Relaxed structures from a DFT study of Nb6Zn7 (R-3m)

They can include metastable forms and reference structures, such as a clean host or a free molecule. Learned potentials proposed many of the starting structures, and made any amorphous part.

A crystal (Nb6Zn7), relaxed in rev-vdW-DF2:
{"group": "R-3m", "cell": {"a": 5.055, "c": 27.311}, "sites": [["Nb", "6c", 0, 0, 0.1649], ["Nb", "6c", 0, 0, 0.3507], ["Nb", "6c", 0, 0, 0.4554], ["Zn", "3a", 0, 0, 0], ["Zn", "18h", 0.0052, 0.5026, 0.4089]]}
